Relaxed surfaces of Au2Pd5O8 (C2/m)

Miller indices refer to the conventional cell with roughly a = 12.2 Å, b = 10.7 Å, c = 9.6 Å, beta = 108.4°. A slab's termination, or an adsorbate's site, needn't be the most stable one. Unless it was free, the lattice is the bulk crystal's, which may come from another functional.

A (100) slab (12 Au, 48 O and 30 Pd atoms), relaxed in r2SCAN with the first 37 atoms held:
90
Lattice="9.6466 0 0 0 10.7015 0 0 0 26.3299" pbc="T T F"
O 2.431 1.32 10.97
O 2.363 4.03 10.986
O 2.363 6.671 10.986
O 2.431 9.381 10.97
Au 0.99 0 11.443
Pd 5.749 2.685 11.492
Au 0.89 5.351 11.472
Pd 5.749 8.017 11.492
O 9.184 1.331 11.974
O 9.16 3.986 11.982
O 9.16 6.716 11.982
O 9.184 9.37 11.974
Pd 7.713 0 12.451
O 6.242 1.331 12.928
O 6.266 3.986 12.92
O 6.266 6.716 12.92
O 6.242 9.37 12.928
Pd 0.031 2.685 13.41
Au 4.889 5.351 13.43
Pd 0.031 8.017 13.41
Au 4.79 0 13.459
O 3.349 1.32 13.933
O 3.416 4.03 13.916
O 3.416 6.671 13.916
O 3.349 9.381 13.933
Pd 1.906 0 14.44
Pd 6.73 2.684 14.373
Pd 1.978 5.351 14.405
Pd 6.73 8.017 14.373
O 0.503 4.016 14.845
O 0.503 6.686 14.845
O 0.461 1.338 14.884
O 0.461 9.363 14.884
Au 3.857 2.675 15.341
Pd 8.7 5.351 15.306
Au 3.857 8.026 15.341
Pd 8.659 0 15.376
O 4.142 1.481 7.318
O 4.142 9.22 7.318
Au 2.926 0 7.761
Au 3.21 5.351 7.986
O 1.419 1.308 8.158
O 1.398 4.02 8.169
O 1.398 6.681 8.169
O 1.419 9.394 8.158
Pd 4.603 2.743 8.644
Pd 4.603 7.958 8.644
Pd 9.643 0 8.724
Pd 0.056 5.351 8.738
O 8.2 1.303 9.16
O 8.22 4.075 9.171
O 8.22 6.627 9.171
O 8.2 9.398 9.16
Pd 6.803 0 9.636
Au 1.88 2.68 9.551
Au 1.88 8.021 9.551
Pd 6.81 5.351 9.679
O 5.319 1.343 10.045
O 5.319 9.359 10.045
O 5.301 4.034 10.089
O 5.301 6.667 10.089
Pd 3.884 0 10.498
Pd 8.659 2.694 10.486
Pd 8.659 8.008 10.486
Pd 3.837 5.351 10.56
O 7.208 4.045 15.745
O 7.208 6.656 15.745
O 7.234 1.356 15.842
O 7.234 9.345 15.842
Pd 5.764 5.351 16.19
Pd 5.765 0 16.266
Pd 1.038 2.678 16.322
Pd 1.038 8.024 16.322
O 4.368 4.024 16.743
O 4.368 6.678 16.743
O 4.326 1.313 16.756
O 4.326 9.388 16.756
Au 2.839 0 17.241
Au 2.894 5.351 17.181
Pd 7.795 2.726 17.267
Pd 7.795 7.976 17.267
O 1.477 4.051 17.714
O 1.477 6.65 17.714
O 1.577 1.411 17.787
O 1.577 9.29 17.787
Pd 9.602 5.351 18.196
O 8.444 3.816 18.738
O 8.444 6.886 18.738
Pd 0.098 2.318 18.814
Pd 0.098 8.383 18.814

A (42-1) slab (24 Au, 96 O and 60 Pd atoms), relaxed in r2SCAN:
180
Lattice="11.0239 0 0 -2.7193 20.4398 0 0 0 23.597" pbc="T T F"
O 8.005 1.434 7.129
O -0.194 3.401 7.133
O 2.317 4.801 7.093
O -1.242 10.011 7.13
O 6.444 15.067 7.109
O 2.951 20.154 7.133
O 4.757 6.595 7.236
O 7.242 8.292 7.227
O 1.288 11.742 7.187
O 3.809 13.438 7.211
O -2.108 16.847 7.206
O 0.425 18.506 7.207
Au 4.601 1.323 7.655
Au 8.722 11.611 7.715
Pd 7.033 2.897 7.798
Au 1.619 3.081 7.758
Pd 4.132 4.746 7.76
Pd 9.767 4.783 7.809
Pd 3.756 8.119 7.83
Au 0.647 9.939 7.837
Pd 0.23 13.269 7.85
Au 5.769 13.344 7.767
Pd 8.285 15.014 7.771
Pd 7.855 18.342 7.839
Pd -0.488 20.111 7.826
Pd 6.636 6.49 7.867
Pd 9.128 8.215 7.856
Pd 6.264 9.829 7.851
Pd 3.197 11.644 7.864
Pd 2.744 14.933 7.883
Pd -0.235 16.734 7.894
Pd 2.299 18.401 7.894
Au 4.854 20.117 7.866
O 3.552 2.897 8.278
O 7.671 13.185 8.35
O 6.057 4.623 8.427
O 0.046 8.103 8.435
O 2.598 9.77 8.439
O 1.16 1.249 8.482
O 8.58 6.354 8.457
O 5.145 11.487 8.454
O -0.825 14.878 8.501
O 1.689 16.554 8.535
O 4.232 18.279 8.509
O 6.764 19.935 8.5
O 7.376 2.717 9.819
O 9.903 4.432 9.795
O 1.419 6.144 9.79
O 3.921 7.868 9.804
O 8.067 18.02 9.845
O 6.44 9.598 9.85
O 0.444 12.912 9.9
O 2.974 14.615 9.888
O 5.516 16.295 9.851
O -0.382 19.748 9.898
O 4.903 0.98 10.007
O 8.98 11.197 9.971
Pd 9.303 2.611 10.442
Pd 6.27 4.315 10.407
Pd 8.817 6.034 10.436
Au 0.325 7.711 10.409
Pd 2.842 9.414 10.445
Pd 1.255 0.928 10.455
Pd 6.796 0.881 10.494
Pd 0.796 4.352 10.478
Au 3.342 6.062 10.466
Au 8.33 9.377 10.476
Pd -0.167 11.063 10.503
Pd 5.391 11.158 10.463
Pd 2.357 12.796 10.526
Pd -0.613 14.508 10.506
Pd 4.881 14.513 10.546
Pd 1.935 16.215 10.538
Au 7.411 16.204 10.524
Pd -1.03 17.927 10.519
Au 4.478 17.903 10.479
Au 1.564 19.633 10.547
Pd 6.992 19.631 10.472
O 8.717 0.802 11.131
O 0.183 2.51 11.105
O 2.688 4.259 11.135
O 5.237 5.89 11.087
O 7.745 7.568 11.122
O -0.77 9.243 11.106
O 1.766 10.981 11.155
O 4.273 12.697 11.171
O 6.781 14.423 11.207
O -1.677 16.103 11.159
O 0.878 17.807 11.19
O 3.473 19.505 11.159
O 3.912 2.285 12.438
O 6.507 3.983 12.407
O 9.062 5.687 12.438
O 0.603 7.367 12.39
O 3.112 9.093 12.426
O 5.619 10.808 12.442
O 1.387 0.548 12.466
O 8.154 12.547 12.491
O -0.36 14.222 12.475
O 2.148 15.9 12.51
O 4.697 17.531 12.462
O 7.202 19.28 12.492
Pd 8.849 0.422 13.142
Pd 3.308 0.469 13.103
Pd 0.393 2.159 13.125
Au 5.821 2.157 13.05
Au 2.907 3.887 13.118
Pd 8.415 3.863 13.078
Au -0.027 5.586 13.073
Pd 5.45 5.574 13.059
Pd 2.503 7.277 13.051
Pd 7.997 7.282 13.091
Pd 5.028 8.993 13.071
Pd 1.993 10.632 13.134
Pd 7.551 10.727 13.094
Au -0.946 12.413 13.121
Au 4.042 15.727 13.131
Pd 6.589 17.438 13.119
Pd 4.542 12.376 13.152
Au 7.06 14.079 13.188
Pd -1.432 15.755 13.161
Pd 1.115 17.475 13.19
Pd -1.919 19.179 13.155
O 5.201 0.37 13.59
O 9.428 10.593 13.626
O 7.767 2.041 13.699
O 1.869 5.494 13.746
O 4.41 7.175 13.709
O 6.941 8.877 13.697
O 0.945 12.192 13.747
O 10.341 3.77 13.752
O 3.464 13.922 13.793
O 5.965 15.646 13.807
O 8.506 17.358 13.802
O 0.009 19.073 13.778
O 8.944 0.101 15.115
O 0.621 1.855 15.097
O 3.153 3.511 15.088
O 5.696 5.236 15.062
O 8.21 6.912 15.096
O 2.24 10.303 15.143
O -1.195 15.435 15.14
O -0.286 8.605 15.247
O 4.787 12.02 15.158
O 7.339 13.687 15.162
O 1.328 17.167 15.17
O 3.832 18.893 15.319
Au 2.531 1.673 15.731
Pd 5.085 3.389 15.703
Pd 7.619 5.056 15.703
Pd 4.641 6.857 15.714
Pd 7.154 8.52 15.747
Pd 4.188 10.146 15.733
Pd 1.121 11.961 15.746
Pd -1.743 13.575 15.741
Pd 0.749 15.3 15.73
Pd 7.873 1.679 15.771
Pd 10.554 3.448 15.758
Pd -0.9 6.776 15.826
Au 1.616 8.446 15.83
Au 6.738 11.851 15.76
Pd 3.629 13.671 15.767
Pd 3.252 17.044 15.837
Pd 8.642 17.007 15.788
Au 5.766 18.708 15.839
Pd 0.352 18.893 15.799
Au 5.503 0.027 15.942
Au -1.338 10.179 15.882
O 6.959 3.284 16.39
O 9.492 4.943 16.391
O 3.576 8.351 16.386
O 6.096 10.048 16.41
O 0.143 13.498 16.37
O 2.627 15.195 16.361
O 4.433 1.636 16.464
O 0.941 6.723 16.488
O 8.627 11.779 16.467
O 5.068 16.988 16.504
O 7.579 18.389 16.464
O -0.62 20.356 16.468

A (001) slab (12 Au, 48 O and 30 Pd atoms), relaxed in r2SCAN with the first 45 atoms held:
90
Lattice="8.1101 0 0 -1.0497 8.0419 0 0 0 31.1074" pbc="T T F"
O 0.852 1.01 11.71
O 4.974 0.996 11.71
Au 0.625 3.011 11.745
O 6.716 2.98 11.71
Au 4.155 7.032 11.745
O 6.17 7.067 11.71
O 2.644 3.042 11.779
O 0.399 5.013 11.779
O 4.386 5.026 11.779
O 2.141 6.998 11.779
Pd 8.085 0.022 13.229
Au 5.852 1.983 13.227
Pd 3.497 4.05 13.308
Au 1.275 6.001 13.33
O 0.894 0.992 14.768
Pd 2.907 0.995 14.76
O 4.941 1.01 14.773
Pd 0.627 3.022 14.777
O 2.643 3.019 14.819
O 6.698 3.011 14.773
O 0.338 5.007 14.797
O 4.409 5.031 14.819
Pd 6.45 5.031 14.76
Pd 4.145 7.029 14.777
O 6.193 7.027 14.768
O 2.14 7.058 14.797
Pd 5.83 2.002 16.319
Pd 3.52 4.03 16.349
Pd -1.019 8.015 16.288
O 0.908 0.984 17.818
O 0.361 4.987 17.84
O 2.162 7.039 17.84
O 6.202 7.014 17.818
Pd 2.924 0.981 17.86
O 4.962 0.992 17.865
Pd 0.643 3.008 17.877
O 2.656 3.011 17.87
O 6.719 2.993 17.865
O 4.418 5.018 17.87
Pd 6.466 5.016 17.86
Pd 4.161 7.015 17.877
Au 1.226 6.044 19.307
Pd -0.996 7.995 19.329
Au 5.809 2.021 19.411
Pd 3.575 3.982 19.408
Pd 3.5 4.048 7.023
Pd 5.472 2.316 7.131
Pd 1.519 5.787 7.189
O 0.898 1.012 8.67
O 4.914 0.995 8.686
Pd 0.611 2.997 8.749
O 6.71 3.04 8.686
O 0.35 5.003 8.746
O 2.145 7.048 8.746
Pd 4.168 7.048 8.749
O 6.173 7.02 8.67
Pd 2.897 0.988 8.763
O 2.645 2.997 8.758
O 4.431 5.031 8.758
Pd 6.456 5.041 8.763
Au 8.083 0.024 10.148
Pd 5.855 1.98 10.173
Au 3.511 4.038 10.261
Pd 1.274 6.001 10.257
O 0.908 0.955 20.839
O 0.355 5.053 20.838
O 2.096 7.036 20.838
O 6.231 7.018 20.839
Au 2.92 0.992 20.851
O 4.937 1.029 20.908
O 2.696 2.993 20.902
O 6.679 3.013 20.908
O 4.441 4.982 20.902
Au 6.455 5.018 20.851
Pd 1.238 6.033 22.412
Au -1.009 8.006 22.403
Pd 5.813 2.017 22.492
Au 3.579 3.978 22.457
Pd 2.931 0.976 23.74
Pd 0.637 3 23.724
Pd 6.472 5.009 23.74
Pd 4.168 7.022 23.724
O 4.91 0.923 23.808
O 0.931 1.029 23.828
O 6.78 3.054 23.808
O 0.342 4.949 23.75
O 6.16 6.985 23.828
O 2.197 7.063 23.75
O 2.625 2.952 23.863
O 4.473 5.057 23.863

A (023) slab (24 Au, 96 O and 60 Pd atoms), relaxed in r2SCAN:
180
Lattice="12.1891 0 0 3.0339 18.4761 0 0 0 23.6305" pbc="T T F"
O 2.823 10.448 6.92
O 6.056 4.213 7.141
O 9.09 4.248 7.202
O 3.019 4.278 7.222
O 12.148 4.264 7.181
O 6.14 10.481 7.231
O 12.27 10.497 7.163
O 3.015 16.451 7.246
O 6.054 16.586 7.244
O 9.111 16.59 7.19
O 8.938 10.535 7.251
O 12.156 16.605 7.275
Au 2.861 12.283 7.52
Au 6.114 6.093 7.757
Pd 9.005 6.07 7.83
Au 12.216 6.142 7.786
Au 13.676 9.3 7.806
Pd 12.283 12.252 7.809
Pd 6.092 18.426 7.825
Pd 9.097 18.412 7.808
Pd 4.526 3.131 7.856
Pd 7.587 3.118 7.86
Pd 1.484 3.159 7.889
Pd 10.629 3.162 7.902
Pd 2.958 6.108 7.872
Au 7.546 9.298 7.893
Pd 6.11 12.253 7.853
Au 8.996 12.348 7.93
Pd 4.514 15.43 7.875
Pd 10.627 15.449 7.872
Pd 7.589 15.456 7.874
Pd 13.699 15.452 7.907
Pd 12.114 18.444 7.872
O 3.01 14.143 8.432
O 9.105 14.295 8.437
O 3.015 1.926 8.459
O 6.05 1.9 8.492
O 9.111 1.939 8.509
O 12.147 1.981 8.474
O 6.125 7.984 8.513
O 9.025 8.015 8.491
O 12.245 8.037 8.531
O 2.954 8.057 8.494
O 6.067 14.242 8.481
O 12.15 14.231 8.472
O 2.992 18.059 9.81
O 6.064 18.061 9.83
O 2.978 5.801 9.877
O 9.078 5.752 9.86
O 3.061 11.88 9.938
O 6.094 11.921 9.876
O 12.171 11.912 9.859
O 9.091 18.068 9.894
O 12.133 18.082 9.871
O 6.07 5.759 10.037
O 12.168 5.785 10.034
O 9.154 11.914 9.98
Pd 2.993 1.513 10.44
Au 12.202 1.493 10.423
Pd 3.022 13.782 10.441
Au 6.105 1.523 10.52
Pd 9.08 1.539 10.509
Au 1.489 4.608 10.535
Pd 6.151 7.643 10.499
Au 2.996 7.719 10.507
Au 9.09 7.652 10.475
Pd 12.237 7.672 10.509
Pd 4.565 10.744 10.539
Pd 7.625 10.758 10.516
Pd 10.66 10.751 10.506
Pd 13.722 10.754 10.536
Pd 6.06 13.837 10.477
Pd 12.167 13.823 10.462
Pd 4.514 16.915 10.452
Pd 7.575 16.89 10.528
Pd 10.613 16.88 10.515
Pd 13.668 16.922 10.476
Au 7.586 4.6 10.569
O 3.011 3.4 11.125
O 2.995 15.74 11.125
O 6.04 15.735 11.124
O 12.152 15.724 11.118
O 6.097 3.41 11.214
O 9.102 3.42 11.195
O 12.203 3.391 11.155
O 3.048 9.605 11.161
O 6.104 9.575 11.153
O 9.141 9.567 11.167
O 12.183 9.592 11.166
O 9.09 15.745 11.159
O 3.032 1.12 12.417
O 12.216 1.11 12.436
O 6.117 1.13 12.505
O 9.115 1.139 12.476
O 3.072 7.261 12.472
O 6.122 7.271 12.507
O 9.167 7.266 12.506
O 12.2 7.282 12.513
O 3.021 13.439 12.464
O 6.059 13.431 12.478
O 9.114 13.401 12.469
O 12.168 13.413 12.465
Au 3.024 3.006 13.11
Pd 12.237 2.99 13.121
Pd 1.55 6.126 13.115
Pd 4.587 6.116 13.102
Pd 4.538 12.248 13.114
Pd 7.597 12.262 13.091
Pd 10.63 12.252 13.094
Pd 13.691 12.255 13.125
Au 9.166 15.286 13.123
Pd 12.114 15.333 13.121
Pd 6.011 15.363 13.132
Au 4.577 18.406 13.062
Au 10.673 18.398 13.095
Pd 6.135 3.017 13.19
Au 9.115 3.036 13.207
Pd 7.648 6.091 13.179
Pd 10.683 6.084 13.155
Pd 6.102 9.168 13.154
Pd 9.14 9.223 13.19
Pd 12.185 9.183 13.168
Au 3.073 15.354 13.156
O 6.092 17.247 13.593
O 12.184 17.221 13.596
O 3.072 4.938 13.737
O 3.008 11.092 13.651
O 9.102 11.125 13.693
O 6.099 4.945 13.8
O 9.171 4.947 13.82
O 12.219 4.924 13.759
O 6.069 11.085 13.755
O 12.181 11.094 13.772
O 9.184 17.205 13.754
O 3.085 17.253 13.77
O 3.078 2.629 15.139
O 12.206 2.591 15.122
O 6.096 8.764 15.15
O 9.209 14.949 15.137
O 3.138 14.991 15.139
O 6.037 15.022 15.118
O 12.106 14.969 15.1
O 9.17 2.549 15.157
O 6.114 2.604 15.172
O 3.057 8.711 15.194
O 12.202 8.774 15.159
O 9.152 8.863 15.198
Pd 7.645 1.371 15.742
Pd 10.689 1.367 15.728
Pd 10.653 7.554 15.723
Au 3.166 10.658 15.7
Au 4.617 13.707 15.738
Pd 1.542 1.412 15.771
Pd 4.603 1.398 15.775
Pd 3.065 4.594 15.823
Pd 6.07 4.58 15.805
Pd 12.237 4.562 15.758
Pd 4.573 7.549 15.756
Pd 1.535 7.556 15.758
Pd 7.648 7.576 15.755
Pd 6.052 10.753 15.778
Pd 12.068 10.754 15.821
Au 10.676 13.706 15.825
Pd 3.157 16.935 15.801
Pd 9.204 16.898 15.759
Au 12.136 16.863 15.845
Au 6.048 16.912 15.874
Au 9.301 10.723 16.111
O 6.109 0.251 16.409
O 9.17 0.266 16.449
O 12.228 0.281 16.428
O 3.052 6.416 16.441
O 6.108 6.42 16.387
O 12.195 6.4 16.356
O 9.148 6.555 16.384
O 3.224 12.471 16.379
O 6.023 12.524 16.4
O 3.072 0.317 16.49
O 12.082 12.508 16.468
O 9.34 12.558 16.711

A (001) slab (24 Au, 96 O and 60 Pd atoms), relaxed in r2SCAN:
180
Lattice="8.1101 0 0 2.0993 16.0838 0 0 0 32.6376" pbc="T T F"
Pd 4.61 4.026 7.082
Pd 2.651 2.237 7.275
Pd 6.564 5.841 7.335
O 7.206 1.012 8.731
O 1.395 3.037 8.749
O 1.951 7.017 8.674
O 4.262 9.006 8.683
O 8.245 9.082 8.704
O 6.532 11.018 8.748
O 2.413 11.112 8.731
O 3.203 0.987 8.798
Pd 5.208 0.973 8.84
O 5.478 3 8.819
Pd 7.497 2.991 8.8
Pd 1.663 5.044 8.793
O 3.675 5.021 8.808
O 7.77 5.005 8.796
Pd 3.954 7.057 8.794
O 5.967 7.059 8.845
Pd 6.251 9.053 8.807
Pd 8.543 11.068 8.841
O 8.842 13.026 8.818
O 4.704 13.1 8.759
O 3.003 15.038 8.764
Pd 5.005 15.068 8.833
O 7.001 15.112 8.771
Pd 2.705 13.06 8.878
Au 1.083 8.073 10.137
Pd 3.311 10.017 10.069
Au 0.021 0.015 10.2
Au 5.648 12.08 10.18
Pd 7.877 14.05 10.175
Pd 2.249 1.986 10.257
Au 4.597 4.034 10.319
Pd 6.85 5.996 10.332
O 1.947 7.065 11.695
O 4.186 9.022 11.655
O 8.317 9.047 11.696
O 2.441 11.014 11.654
O 6.518 11.086 11.741
Au 8.532 11.054 11.731
O 4.771 13.073 11.737
O 8.744 13.054 11.747
O 3.127 0.999 11.782
O 7.248 1.003 11.763
O 1.383 2.98 11.784
O 5.464 3.029 11.839
Au 7.478 3 11.812
O 3.716 5.021 11.841
O 7.721 5.001 11.845
Au 3.957 7.026 11.769
O 5.975 6.993 11.838
O 6.999 15.036 11.753
O 2.974 15.109 11.763
Au 4.991 15.07 11.773
Pd 1.076 8.057 13.206
Au 3.314 10.024 13.151
Pd 5.66 12.095 13.242
Pd 0.016 0.02 13.278
Au 2.252 1.98 13.295
Au 7.878 14.046 13.286
Pd 4.612 4.043 13.353
Au 6.838 5.995 13.382
O 1.918 7.021 14.749
Pd 6.251 9.043 14.739
O 8.265 9.036 14.74
O 4.218 9.055 14.72
O 2.462 11.054 14.709
Pd 8.533 11.065 14.736
Pd 2.705 13.072 14.746
O 3.166 1.003 14.834
Pd 5.199 0.984 14.806
O 7.211 0.986 14.822
O 1.408 3.006 14.843
Pd 7.48 3.015 14.835
Pd 1.66 5.025 14.797
O 7.772 5 14.846
Pd 3.963 7.032 14.78
O 5.967 7.066 14.827
O 6.515 11.065 14.768
O 8.815 13.048 14.759
O 4.746 13.069 14.777
O 2.963 15.068 14.813
Pd 5.011 15.065 14.793
O 7.016 15.089 14.779
O 5.465 3.008 14.867
O 3.699 5.031 14.857
Pd 9.134 8.021 16.255
Pd 3.33 10.051 16.251
Pd 5.64 12.074 16.297
Pd 10.179 16.055 16.34
Pd 2.28 1.994 16.386
Pd 4.585 4.025 16.383
O 7.753 4.979 17.81
O 1.911 7.015 17.781
Pd 3.95 7.02 17.841
O 5.947 7.045 17.791
O 4.201 9.039 17.794
Pd 6.24 9.031 17.802
O 8.255 9.037 17.771
O 2.443 11.042 17.803
O 6.509 11.06 17.816
Pd 8.52 11.061 17.831
Pd 2.697 13.064 17.845
O 4.746 13.061 17.825
O 3.147 0.991 17.928
Pd 5.187 0.98 17.902
O 7.204 0.98 17.87
O 1.392 2.99 17.917
O 5.454 3.009 17.897
Pd 7.469 3.002 17.899
Pd 1.646 5.013 17.858
O 3.691 5.024 17.889
O 8.803 13.04 17.858
O 2.962 15.06 17.86
Pd 5.004 15.057 17.891
O 7.004 15.081 17.879
Au 6.882 6.051 19.255
Pd 9.108 8.002 19.285
Au 3.358 10.065 19.343
Pd 4.534 3.988 19.431
Pd 5.593 12.025 19.36
Au 7.941 14.083 19.352
Pd 10.159 16.034 19.396
Au 2.295 2.021 19.486
O 7.745 5.052 20.8
O 1.894 7.024 20.797
O 5.998 7.044 20.793
Au 6.242 9.045 20.826
O 8.255 9.017 20.798
Au 5.187 0.991 20.907
O 7.202 0.959 20.897
O 5.402 2.999 20.942
Au 1.653 5.019 20.868
O 3.663 4.981 20.942
O 4.227 9.065 20.854
O 2.483 11.046 20.856
O 6.472 11.042 20.874
O 4.735 13.02 20.874
Au 2.718 13.059 20.864
O 8.82 13.093 20.885
O 2.938 15.056 20.901
O 7.075 15.075 20.89
O 3.168 1.031 20.983
O 1.423 3.023 20.983
Pd 6.87 6.049 22.305
Au 9.122 8.012 22.318
Pd 3.361 10.06 22.38
Au 5.589 12.03 22.437
Au 4.527 3.973 22.5
Pd 7.942 14.079 22.462
Au 10.171 16.049 22.457
Pd 2.298 2.028 22.569
Pd 5.177 0.977 23.796
Pd 7.468 2.992 23.831
Pd 1.656 4.988 23.844
O 7.753 4.986 23.793
O 1.934 7.024 23.829
Pd 3.947 7.001 23.844
O 5.949 7.041 23.842
O 8.241 9.045 23.818
Pd 6.222 9.054 23.837
O 2.406 11.058 23.839
Pd 8.511 11.072 23.798
Pd 2.703 13.061 23.804
Pd 5.004 15.069 23.76
O 6.977 15.103 23.82
O 3.197 0.933 23.906
O 7.188 1.028 23.89
O 5.475 2.964 23.934
O 4.215 9.008 23.889
O 6.513 11.033 23.907
O 8.818 13.017 23.867
O 4.705 13.091 23.874
O 3.005 15.029 23.879
O 1.347 3.039 23.954
O 3.659 5.029 23.963
Pd 7.156 6.204 25.302
Pd 2.958 9.808 25.363
Pd 9.109 8.019 25.555

A (001) slab (24 Au, 96 O and 60 Pd atoms), relaxed in r2SCAN:
180
Lattice="8.1101 0 0 2.0993 16.0838 0 0 0 32.6376" pbc="T T F"
Pd 4.984 3.487 6.945
Pd 2.702 2.207 7.273
Pd 6.38 5.629 7.448
O 7.229 0.991 8.723
O 1.414 3.029 8.738
O 1.977 7.008 8.679
O 4.29 8.996 8.717
O 8.266 9.078 8.708
O 6.554 11.017 8.75
O 2.431 11.104 8.745
Pd 5.226 0.938 8.846
O 3.22 0.968 8.804
O 5.495 2.96 8.848
Pd 7.523 2.973 8.805
Pd 1.684 5.039 8.785
O 3.689 5.022 8.785
O 7.768 4.983 8.802
Pd 3.979 7.044 8.821
Pd 6.275 9.05 8.817
Pd 8.561 11.061 8.845
O 8.861 13.019 8.821
O 4.722 13.085 8.753
O 3.02 15.024 8.764
Pd 5.021 15.049 8.826
O 7.018 15.083 8.763
O 5.998 7.062 8.86
Pd 2.723 13.049 8.879
Au 1.101 8.066 10.139
Pd 3.33 10.015 10.082
Au 0.035 0.003 10.198
Au 5.665 12.075 10.182
Pd 7.892 14.037 10.18
Pd 2.257 1.978 10.252
Au 4.585 4.049 10.295
Pd 6.863 5.993 10.344
O 1.96 7.065 11.704
O 4.203 9.027 11.672
O 8.331 9.044 11.697
O 2.453 11.014 11.663
O 6.531 11.085 11.747
Au 8.544 11.051 11.738
O 4.781 13.067 11.738
O 3.133 0.993 11.779
O 7.252 0.996 11.754
O 1.385 2.973 11.777
O 5.462 3.037 11.824
Au 7.477 2.995 11.809
O 3.718 5.03 11.832
Au 3.97 7.032 11.775
O 5.989 6.998 11.848
O 8.756 13.05 11.758
O 7.007 15.028 11.752
O 2.982 15.103 11.765
Au 5 15.064 11.773
O 7.727 4.994 11.858
Pd 1.083 8.057 13.212
Au 3.322 10.026 13.163
Pd 5.666 12.092 13.246
Pd 0.019 0.017 13.273
Au 2.255 1.977 13.288
Pd 4.613 4.045 13.338
Au 7.883 14.043 13.29
Au 6.842 5.992 13.39
Pd 6.255 9.042 14.748
O 8.269 9.035 14.746
O 4.221 9.055 14.733
O 2.464 11.054 14.718
Pd 8.535 11.065 14.743
O 3.168 1.001 14.829
Pd 5.2 0.983 14.801
O 7.212 0.985 14.814
O 1.409 3.005 14.835
Pd 7.48 3.012 14.83
Pd 1.661 5.024 14.798
O 3.7 5.03 14.849
O 1.921 7.021 14.757
Pd 3.965 7.031 14.786
O 5.969 7.065 14.832
O 6.518 11.064 14.775
O 8.818 13.047 14.766
Pd 2.707 13.072 14.75
O 4.748 13.067 14.779
O 2.966 15.068 14.811
Pd 5.014 15.063 14.793
O 7.018 15.088 14.78
O 5.464 3.008 14.856
O 7.774 4.996 14.852
Pd 9.136 8.023 16.264
Pd 3.33 10.052 16.26
Pd 5.638 12.072 16.302
Pd 10.181 16.057 16.336
Pd 2.279 1.993 16.377
Pd 4.583 4.023 16.374
O 7.75 4.98 17.805
O 1.909 7.015 17.788
Pd 3.948 7.021 17.84
O 5.946 7.049 17.785
O 4.2 9.04 17.802
Pd 6.239 9.033 17.807
O 8.256 9.037 17.781
O 2.441 11.044 17.809
O 6.508 11.061 17.823
Pd 8.519 11.062 17.836
Pd 2.695 13.066 17.845
O 4.743 13.061 17.827
O 3.145 0.991 17.92
Pd 5.184 0.98 17.894
O 7.201 0.981 17.862
O 1.388 2.99 17.905
O 5.451 3.01 17.892
Pd 7.465 3.003 17.89
Pd 1.644 5.014 17.852
O 3.689 5.024 17.88
O 8.801 13.041 17.857
O 2.961 15.062 17.858
Pd 5.001 15.057 17.887
O 7.001 15.082 17.871
Au 6.878 6.053 19.248
Pd 9.107 8 19.299
Au 3.355 10.068 19.35
Au 7.936 14.086 19.347
Pd 4.526 3.989 19.426
Pd 5.59 12.028 19.365
Pd 10.153 16.037 19.392
Au 2.287 2.019 19.475
O 7.731 5.047 20.79
O 1.891 7.015 20.806
O 5.993 7.051 20.779
Au 6.243 9.05 20.828
O 8.258 9.009 20.814
Au 5.175 0.995 20.9
O 7.189 0.961 20.891
O 5.388 3.001 20.94
Au 1.639 5.013 20.862
O 3.65 4.98 20.934
O 4.225 9.072 20.861
O 6.468 11.05 20.883
O 2.477 11.052 20.858
O 4.727 13.026 20.873
Au 2.709 13.065 20.865
O 8.812 13.101 20.885
O 2.928 15.062 20.9
O 7.063 15.079 20.88
O 3.157 1.031 20.974
O 1.406 3.018 20.965
Pd 6.856 6.052 22.293
Au 9.135 7.996 22.342
Pd 3.352 10.067 22.386
Au 5.574 12.042 22.44
Au 4.508 3.979 22.498
Pd 7.927 14.092 22.458
Au 10.154 16.054 22.456
Pd 2.279 2.03 22.555
Pd 5.158 0.984 23.792
Pd 7.445 2.995 23.82
Pd 1.63 5.001 23.817
O 7.721 4.983 23.778
O 5.952 7.063 23.835
Pd 6.196 9.072 23.832
O 8.225 9.085 23.789
O 2.389 11.077 23.833
Pd 8.494 11.107 23.792
Pd 2.687 13.08 23.812
Pd 4.986 15.08 23.759
O 6.958 15.11 23.816
O 3.178 0.941 23.893
O 7.166 1.028 23.888
O 1.319 3.049 23.921
O 5.454 2.967 23.93
O 1.921 7.023 23.852
Pd 3.925 7.007 23.853
O 4.195 9.016 23.9
O 6.491 11.054 23.915
O 8.801 13.046 23.875
O 4.689 13.105 23.874
O 2.987 15.044 23.884
O 3.633 5.038 23.958
Pd 7.34 6.417 25.19
Pd 2.907 9.839 25.364
Pd 8.736 8.558 25.692
